Relaxed structures: In0.1875Ga0.8125As0.6875Sb0.3125/Al0.75Ga0.25As0.5625Sb0.4375 on InP(001)

Each layer is strained to the substrate's lattice, and an alloy is one quasirandom cell.

A superlattice of the two layers (Al18As33Ga26In4Sb15), relaxed in r2SCAN:
96
Lattice="8.3226 0 0 0 8.3226 0 0 0 35.1853" pbc="T T T"
In 0.078 0.012 0.64
Ga 0.034 4.155 0.775
Ga 4.128 4.223 0.828
Ga 4.063 8.239 0.75
As 2.086 4.167 2.231
As 6.235 4.158 2.181
Sb 6.173 0.005 2.273
As 2.138 8.315 2.262
Ga 2.12 2.089 3.635
Ga 2.089 6.234 3.631
Ga 6.203 2.201 3.715
Ga 6.235 6.123 3.674
As 0.024 2.169 4.999
As 0.005 6.157 4.989
As 4.134 2.089 5.138
As 4.157 6.229 5.05
Ga 0.07 4.176 6.432
Ga 4.076 4.205 6.458
Ga 4.172 8.269 6.535
In 8.296 8.313 6.503
As 2.069 4.272 7.855
Sb 6.234 4.168 7.968
As 2.155 8.202 7.971
As 6.159 8.294 8.067
In 2.12 2.122 9.337
Ga 2.034 6.186 9.427
Ga 6.185 2.002 9.472
Ga 6.297 6.295 9.546
As 0.038 6.153 10.925
Sb 8.268 2.158 11.012
Sb 4.129 6.23 11.061
Sb 4.194 2.092 11.155
In 0.114 8.206 12.549
Ga 8.312 4.266 12.577
Ga 4.19 4.192 12.715
Ga 4.049 8.299 12.664
As 2.065 4.19 14.02
As 6.275 4.211 14.093
As 2.147 8.31 14.191
Sb 6.184 8.295 14.154
Ga 2.078 2.146 15.481
Ga 2.108 6.189 15.506
Ga 6.265 2.193 15.56
Ga 6.235 6.145 15.628
As 0.039 2.124 16.927
As 4.142 2.143 16.911
As 0.049 6.206 16.919
As 4.131 6.19 16.973
Al 0.097 8.312 18.235
Al 4.069 0.021 18.255
Al 0.036 4.178 18.342
Ga 4.135 4.148 18.391
As 6.272 4.182 19.728
As 2.069 8.319 19.719
Sb 6.256 0.004 19.752
As 2.063 4.167 19.769
Ga 2.017 2.081 21.123
Al 2.083 6.244 21.147
Al 6.363 2.214 21.202
Al 6.247 6.133 21.248
As 0.049 2.122 22.642
As 0.038 6.212 22.576
As 4.132 6.201 22.585
Sb 4.15 2.108 22.655
Al 0.012 8.297 23.941
Ga 4.16 8.193 24.046
Al 0.111 4.204 24.055
Ga 4.052 4.28 24.149
As 2.052 4.249 25.597
Sb 6.256 4.225 25.603
Sb 6.268 8.25 25.593
Sb 2.063 8.276 25.601
Al 2.076 2.218 26.982
Al 6.239 2.073 27.103
Al 2.066 6.144 27.2
Al 6.252 6.238 27.317
Sb 4.115 2.094 28.644
Sb 0.038 2.108 28.656
As 0.037 6.205 28.653
As 4.121 6.215 28.651
Al 0.125 8.197 30.098
Al 4.027 8.21 30.126
Ga 4.157 4.244 30.167
Al 8.32 4.279 30.191
As 2.083 4.223 31.551
As 6.234 4.237 31.577
As 2.059 8.261 31.631
Sb 6.254 8.276 31.583
Ga 2.02 2.132 32.904
Al 6.334 2.208 32.979
Al 2.092 6.191 33.058
Al 6.216 6.141 33.153
As 0.037 2.218 34.38
As 0.023 6.102 34.433
Sb 4.137 2.099 34.462
As 4.121 6.202 34.522
